Relaxed structures: Fm-3m NaI(100) on Fm-3m HfO2(111)

5 cells of NaI(100) on 9 of HfO2(111), with [001] along [1-21]; the film is strained by +0.5% and −3.3% in the plane and +0.9% along its normal. The learned potential PET-MAD placed the film on the substrate, for up to three pairs of terminations. DFT then relaxed up to 6 Å on each side of the interface, with the rest of the substrate held and the rest of the film rigid, and the same atoms of each slab alone.

The interface (63 Hf, 30 I, 30 Na and 126 O atoms), relaxed in r2SCAN+rVV10:
249
Lattice="0 6.1702 0 -16.0306 -3.0851 0 0 0 51.2" pbc="T T F"
O -16.029 -1.029 6.629
O -12.466 -1.029 6.629
O -8.904 -1.029 6.629
O -14.248 2.056 6.629
O -10.685 2.056 6.629
O -7.123 2.056 6.629
O -3.56 2.056 6.629
O -5.342 5.141 6.629
O -1.779 5.141 6.629
Hf -14.252 -0.006 7.427
Hf -10.69 -0.006 7.427
Hf -7.128 -0.006 7.427
Hf -3.565 -0.006 7.427
Hf -12.471 3.079 7.427
Hf -8.909 3.079 7.427
Hf -5.346 3.079 7.427
Hf -1.784 3.079 7.427
Hf -0.003 6.164 7.427
O -14.248 -2.058 8.16
O -12.467 1.027 8.16
O -8.905 1.027 8.16
O -5.343 1.027 8.16
O -1.78 1.027 8.16
O -10.686 4.112 8.16
O -7.124 4.112 8.16
O -3.561 4.112 8.16
O 0.001 4.112 8.16
O -14.249 -0.002 9.561
O -10.687 -0.002 9.561
O -7.125 -0.002 9.561
O -3.562 -0.002 9.561
O -12.468 3.083 9.561
O -8.906 3.083 9.561
O -5.343 3.083 9.561
O -1.781 3.083 9.561
O 0 6.168 9.561
Hf -14.256 -2.059 10.303
Hf -12.474 1.026 10.303
Hf -8.912 1.026 10.303
Hf -5.35 1.026 10.303
Hf -1.787 1.026 10.303
Hf -10.693 4.111 10.303
Hf -7.131 4.111 10.303
Hf -3.568 4.111 10.303
Hf -0.006 4.111 10.303
O -12.469 -1.03 11.031
O -8.906 -1.03 11.031
O -14.25 2.055 11.031
O -10.687 2.055 11.031
O -7.125 2.055 11.031
O -3.563 2.055 11.031
O 0 2.055 11.031
O -5.344 5.14 11.031
O -1.782 5.14 11.031
O -14.249 -2.057 12.498
O -10.687 -2.057 12.498
O -12.468 1.028 12.498
O -8.906 1.028 12.498
O -5.343 1.028 12.498
O -1.781 1.028 12.498
O -7.125 4.114 12.498
O -3.562 4.114 12.498
O 0 4.114 12.498
Hf -12.468 -1.028 13.226
Hf -8.906 -1.028 13.226
Hf -5.343 -1.028 13.226
Hf -14.249 2.057 13.226
Hf -10.687 2.057 13.226
Hf -7.125 2.057 13.226
Hf -3.562 2.057 13.226
Hf 0 2.057 13.226
Hf -1.781 5.142 13.226
O -14.249 0 13.953
O -10.687 0 13.953
O -7.125 0 13.953
O -3.562 0 13.953
O 0 0 13.953
O -12.468 3.085 13.953
O -8.906 3.085 13.953
O -5.343 3.085 13.953
O -1.781 3.085 13.953
O -12.468 -1.028 15.407
O -8.906 -1.028 15.407
O -5.343 -1.028 15.407
O -14.249 2.057 15.407
O -10.687 2.057 15.407
O -7.125 2.057 15.407
O -3.562 2.057 15.407
O 0 2.057 15.407
O -1.781 5.142 15.407
Hf -14.249 0 16.134
Hf -10.687 0 16.134
Hf -7.125 0 16.134
Hf -3.562 0 16.134
Hf 0 0 16.134
Hf -12.468 3.085 16.134
Hf -8.906 3.085 16.134
Hf -5.343 3.085 16.134
Hf -1.781 3.085 16.134
O -14.249 -2.057 16.861
O -10.687 -2.057 16.861
O -12.468 1.028 16.861
O -8.906 1.028 16.861
O -5.343 1.028 16.861
O -1.781 1.028 16.861
O -7.125 4.114 16.861
O -3.562 4.114 16.861
O 0 4.114 16.861
O -14.249 0 18.316
O -10.687 0 18.316
O -7.125 0 18.316
O -3.562 0 18.316
O 0 0 18.316
O -12.468 3.085 18.316
O -8.906 3.085 18.316
O -5.343 3.085 18.316
O -1.781 3.085 18.316
Hf -14.249 -2.057 19.043
Hf -10.687 -2.057 19.043
Hf -12.468 1.028 19.043
Hf -8.906 1.028 19.043
Hf -5.343 1.028 19.043
Hf -1.781 1.028 19.043
Hf -7.125 4.114 19.043
Hf -3.562 4.114 19.043
Hf 0 4.114 19.043
O -12.468 -1.028 19.77
O -8.906 -1.028 19.77
O -5.343 -1.028 19.77
O -14.249 2.057 19.77
O -10.687 2.057 19.77
O -7.125 2.057 19.77
O -3.562 2.057 19.77
O 0 2.057 19.77
O -1.781 5.142 19.77
O -12.494 1.05 21.242
O -1.771 1.044 21.225
O -8.879 1.05 21.245
O -10.688 4.105 21.209
O -7.116 4.085 21.249
O -3.572 4.119 21.219
O -14.26 -2.081 21.253
O -16.011 1.02 21.252
O -5.364 1.028 21.255
Hf -7.13 2.066 21.95
Hf -12.432 -1.03 21.981
Hf -8.942 -1.03 21.982
Hf -10.689 2.044 21.969
Hf -3.541 2.049 21.972
Hf -14.246 2.063 21.952
Hf -0.016 2.058 21.968
Hf -5.327 5.142 21.97
Hf -1.806 5.133 21.974
O -10.688 0.009 22.637
O -7.144 -0.059 22.722
O -14.225 -0.05 22.724
O -3.538 0.017 22.684
O -12.419 3.112 22.727
O -8.958 3.115 22.728
O -5.29 3.083 22.727
O -1.809 3.113 22.7
O -0.055 6.156 22.72
O -14.228 2.08 24.046
O -7.147 2.072 24.039
O -5.255 -1.004 24.109
O -0.08 2.07 24.095
O -12.347 -1.012 24.16
O -9.025 -1.007 24.16
O -10.688 1.971 24.151
O -3.486 2.004 24.157
O -1.863 5.11 24.17
Hf -16.029 -3.079 24.812
Hf -14.249 0.022 24.8
Hf -7.127 0.027 24.8
Hf -5.351 3.09 24.818
Hf -3.568 0.011 24.899
Hf -12.476 3.08 24.857
Hf -8.9 3.081 24.855
Hf -1.777 3.088 24.902
Hf -10.688 0.029 24.959
O -14.268 -2.01 25.507
O -7.106 4.155 25.5
O -15.969 1.065 25.56
O -5.414 1.077 25.571
O -1.706 0.956 25.749
O -12.574 1.051 25.655
O -8.799 1.056 25.655
O -3.628 4.008 25.748
O -10.684 3.942 25.769
Na -10.669 3.405 28.22
Na -1.142 0.348 28.334
Na -4.147 3.423 28.299
I -10.67 0.278 28.351
I -4.24 0.288 28.509
I -1.052 3.383 28.533
I -13.854 3.297 28.604
I -7.476 3.299 28.603
Na -13.846 0.24 28.678
Na -7.486 0.243 28.679
Na -10.667 0.22 31.726
Na -4.221 0.226 31.73
I -1.035 0.231 31.693
I -10.666 3.305 31.655
I -4.268 3.313 31.686
Na -1.083 3.315 31.738
I -13.868 0.209 31.777
I -7.464 0.209 31.775
Na -13.865 3.293 31.753
Na -7.466 3.293 31.752
Na -13.874 0.209 34.94
I -10.668 0.209 34.94
Na -7.462 0.209 34.94
I -4.256 0.209 34.94
Na -1.05 0.209 34.94
I -13.874 3.294 34.94
Na -10.668 3.294 34.94
I -7.462 3.294 34.94
Na -4.256 3.294 34.94
I -1.05 3.294 34.94
I -13.874 0.209 38.159
Na -10.668 0.209 38.159
I -7.462 0.209 38.159
Na -4.256 0.209 38.159
I -1.05 0.209 38.159
Na -13.874 3.294 38.159
I -10.668 3.294 38.159
Na -7.462 3.294 38.159
I -4.256 3.294 38.159
Na -1.05 3.294 38.159
I -10.662 0.212 41.331
I -4.25 0.211 41.331
I -13.868 3.297 41.331
I -7.456 3.296 41.331
I -1.044 3.297 41.331
Na -13.86 0.214 41.402
Na -7.447 0.214 41.402
Na -1.035 0.214 41.402
Na -10.654 3.299 41.402
Na -4.241 3.299 41.402
Na -10.658 0.215 44.443
Na -4.246 0.215 44.443
Na -13.864 3.3 44.443
Na -7.452 3.3 44.443
Na -1.039 3.3 44.443
I -13.864 0.213 44.636
I -7.452 0.213 44.636
I -1.04 0.213 44.636
I -10.658 3.299 44.636
I -4.246 3.298 44.636

The strained slab of Fm-3m NaI(100) alone (30 I and 30 Na atoms), relaxed in r2SCAN+rVV10:
60
Lattice="0 6.1702 0 -16.0306 -3.0851 0 0 0 30.24" pbc="T T F"
I -10.669 0.197 7.039
I -4.253 0.198 7.04
I -13.869 3.283 7.039
I -7.464 3.283 7.038
I -1.046 3.283 7.038
Na -13.881 0.198 7.223
Na -7.471 0.202 7.227
Na -1.046 0.195 7.224
Na -10.675 3.277 7.224
Na -4.256 3.281 7.225
I -13.878 0.195 10.333
Na -10.673 0.195 10.256
I -7.457 0.196 10.335
Na -4.249 0.189 10.256
I -1.047 0.195 10.334
Na -13.873 3.279 10.257
I -10.668 3.28 10.334
Na -7.463 3.283 10.25
I -4.252 3.278 10.332
Na -1.059 3.278 10.26
Na -13.877 0.193 13.507
I -10.671 0.193 13.507
Na -7.464 0.193 13.507
I -4.258 0.193 13.507
Na -1.052 0.193 13.507
I -13.877 3.278 13.507
Na -10.671 3.278 13.507
I -7.464 3.278 13.507
Na -4.258 3.278 13.507
I -1.052 3.278 13.507
I -13.877 0.193 16.726
Na -10.671 0.193 16.726
I -7.464 0.193 16.726
Na -4.258 0.193 16.726
I -1.052 0.193 16.726
Na -13.877 3.278 16.726
I -10.671 3.278 16.726
Na -7.464 3.278 16.726
I -4.258 3.278 16.726
Na -1.052 3.278 16.726
I -10.665 0.196 19.898
I -4.253 0.196 19.898
I -13.871 3.281 19.898
I -7.459 3.281 19.898
I -1.046 3.281 19.898
Na -13.862 0.198 19.969
Na -7.45 0.198 19.969
Na -1.038 0.198 19.969
Na -10.656 3.283 19.969
Na -4.244 3.283 19.969
Na -10.66 0.199 23.01
Na -4.248 0.199 23.01
Na -13.866 3.284 23.01
Na -7.454 3.284 23.01
Na -1.042 3.284 23.01
I -13.867 0.198 23.203
I -7.454 0.198 23.203
I -1.042 0.198 23.203
I -10.66 3.283 23.203
I -4.248 3.283 23.203
